Relaxed surfaces of Tl3TaSe4 (I-43m)

Miller indices refer to the conventional cell with roughly a = 7.9 Å. A slab's termination, or an adsorbate's site, needn't be the most stable one. Unless it was free, the lattice is the bulk crystal's, which may come from another functional.

A (110) slab (12 Se, 3 Ta and 9 Tl atoms), relaxed in r2SCAN+rVV10:
24
Lattice="6.8184 0 0 -2.2728 6.4284 0 0 0 31.6015" pbc="T T F"
Tl -0.33 4.349 7.894
Se 1.484 1.97 8.284
Se 1.442 5.397 10.097
Ta 2.344 3.17 10.163
Se 4.742 3.27 10.274
Tl 6.691 0.199 10.351
Se 1.544 2.129 12.18
Tl 0.053 4.889 12.948
Tl 4.575 1.731 13.076
Se 3.778 5.367 13.839
Se 2.451 0.045 15.801
Ta 0.053 0.052 15.801
Se -0.726 2.325 15.801
Tl 2.306 3.285 15.801
Se 3.778 5.367 17.763
Tl 4.575 1.731 18.525
Tl 0.053 4.889 18.654
Se 1.544 2.129 19.421
Tl 6.691 0.199 21.251
Se 4.742 3.27 21.328
Ta 2.344 3.17 21.439
Se 1.442 5.397 21.505
Se 1.484 1.97 23.318
Tl -0.33 4.349 23.708

A (100) slab (12 Se, 3 Ta and 9 Tl atoms), relaxed in r2SCAN+rVV10:
24
Lattice="7.8732 0 0 0 7.8732 0 0 0 25.5443" pbc="T T F"
Se 6.471 1.402 7.526
Se 1.402 6.471 7.526
Ta 0 0 8.837
Tl 3.937 0 8.866
Tl 0 3.937 8.866
Tl 3.937 3.937 9.024
Se 1.414 1.414 10.216
Se 6.46 6.46 10.216
Se 5.321 2.552 11.387
Se 2.552 5.321 11.387
Tl 0 0 12.772
Tl 3.937 0 12.772
Tl 0 3.937 12.772
Ta 3.937 3.937 12.772
Se 2.552 2.552 14.157
Se 5.321 5.321 14.157
Se 6.46 1.414 15.328
Se 1.414 6.46 15.328
Tl 3.937 3.937 16.52
Ta 0 0 16.707
Tl 3.937 0 16.679
Tl 0 3.937 16.679
Se 1.402 1.402 18.018
Se 6.471 6.471 18.018

A (110) slab (16 Se, 4 Ta and 12 Tl atoms), relaxed in r2SCAN+rVV10 with the first 12 atoms held:
32
Lattice="6.8184 0 0 -2.2728 6.4284 0 0 0 37.1687" pbc="T T F"
Ta 0 0 15.801
Se 2.4 0 15.801
Se -0.8 2.263 15.801
Tl 2.273 3.214 15.801
Se 3.746 5.297 17.76
Tl 4.546 1.607 18.584
Tl 0 4.821 18.584
Se 1.473 2.083 19.408
Tl 0 0 21.368
Ta 2.273 3.214 21.368
Se 4.673 3.214 21.368
Se 1.473 5.477 21.368
Tl -0.364 4.334 7.892
Se 1.447 1.949 8.278
Se 1.4 5.366 10.109
Ta 2.303 3.139 10.165
Tl 6.659 0.173 10.332
Se 4.7 3.239 10.27
Se 1.504 2.083 12.176
Tl 0.007 4.841 12.956
Tl 4.545 1.664 13.058
Se 3.735 5.308 13.84
Se 1.462 2.094 23.329
Tl 0 4.878 24.111
Tl 4.553 1.627 24.213
Se 3.777 5.297 24.992
Tl 2.113 3.387 26.837
Se 2.427 0.025 26.899
Ta -2.243 6.354 27.004
Se 5.945 2.152 27.059
Se 3.719 5.164 28.89
Tl 4.181 1.12 29.277
